Relaxed point defects in Hf2Ta4Rh7GeSb5Te (P1)

Each is one defect in a periodic cell, named by the atoms that it adds and removes. Nearby atoms may have rearranged, and its site needn't be the most stable one. Unless it was free, the lattice is the bulk crystal's, which may come from another functional.

One interstitial He atom (GeHeHf2Rh7Sb5Ta4Te), relaxed in r2SCAN with the lattice free:
21
Lattice="1.2709 -7.4327 -0.0012 -7.5459 0.007 0.0051 -5.0263 -5.9442 -7.2912" pbc="T T T"
Sb -6.206 -8.684 -6.815
Rh -7.719 -6.509 -6.469
Hf -7.526 -11.477 -6.203
Sb -10.181 -6.817 -5.741
Rh -3.7 -4.37 -5.286
Ta -3.71 -9.593 -5.153
Sb -6.264 -4.927 -4.832
Rh -6.253 -9.939 -4.431
Ta -7.546 -7.698 -4.185
Ge -8.74 -10.384 -3.626
Rh -2.471 -8.137 -3.386
Ta -3.734 -5.731 -3.16
Rh -6.242 -6.16 -2.553
Sb -5.002 -8.519 -2.512
Hf -7.563 -3.865 -2.148
Sb -1.183 -6.66 -1.531
Rh -2.565 -4.266 -1.374
Ta -3.739 -1.991 -1.064
Te -5.039 -4.893 -0.517
Rh -6.114 -2.584 -0.246
He -7.538 -0.061 -0.012
